Relaxed crystal structures

GeSb4S4 (P-3m1), relaxed in r2SCAN+D4:
{"group": "P-3m1", "cell": {"a": 3.963, "c": 16.91}, "sites": [["Ge", "1a", 0, 0, 0], ["Sb", "2d", "1/3", "2/3", 0.1952], ["Sb", "2d", "1/3", "2/3", 0.5489], ["S", "2c", 0, 0, 0.2776], ["S", "2d", "1/3", "2/3", 0.9096]]}

GeSb4S4 (P-3m1), relaxed in r2SCAN+rVV10:
{"group": "P-3m1", "cell": {"a": 3.957, "c": 16.722}, "sites": [["Ge", "1a", 0, 0, 0], ["Sb", "2d", "1/3", "2/3", 0.1956], ["Sb", "2d", "1/3", "2/3", 0.5496], ["S", "2c", 0, 0, 0.2794], ["S", "2d", "1/3", "2/3", 0.9108]]}

GeAs4Se4 (P-3m1), relaxed in r2SCAN+D4:
{"group": "P-3m1", "cell": {"a": 3.787, "c": 16.557}, "sites": [["Ge", "1a", 0, 0, 0], ["As", "2d", "1/3", "2/3", 0.207], ["As", "2d", "1/3", "2/3", 0.5392], ["Se", "2c", 0, 0, 0.2933], ["Se", "2d", "1/3", "2/3", 0.9]]}

Bi4GeS4 (P-3m1), relaxed in r2SCAN+D4:
{"group": "P-3m1", "cell": {"a": 4.072, "c": 16.99}, "sites": [["Ge", "1a", 0, 0, 0], ["Bi", "2d", "1/3", "2/3", 0.1928], ["Bi", "2d", "1/3", "2/3", 0.5544], ["S", "2c", 0, 0, 0.2765], ["S", "2d", "1/3", "2/3", 0.9138]]}

Sb4SiSe4 (P-3m1), relaxed in r2SCAN+D4:
{"group": "P-3m1", "cell": {"a": 4.056, "c": 17.171}, "sites": [["Si", "1a", 0, 0, 0], ["Sb", "2d", "1/3", "2/3", 0.1977], ["Sb", "2d", "1/3", "2/3", 0.5472], ["Se", "2c", 0, 0, 0.2871], ["Se", "2d", "1/3", "2/3", 0.9116]]}

SiAs4Se4 (P-3m1), relaxed in r2SCAN+D4:
{"group": "P-3m1", "cell": {"a": 3.753, "c": 16.58}, "sites": [["Si", "1a", 0, 0, 0], ["As", "2d", "1/3", "2/3", 0.2021], ["As", "2d", "1/3", "2/3", 0.5395], ["Se", "2c", 0, 0, 0.2895], ["Se", "2d", "1/3", "2/3", 0.9076]]}
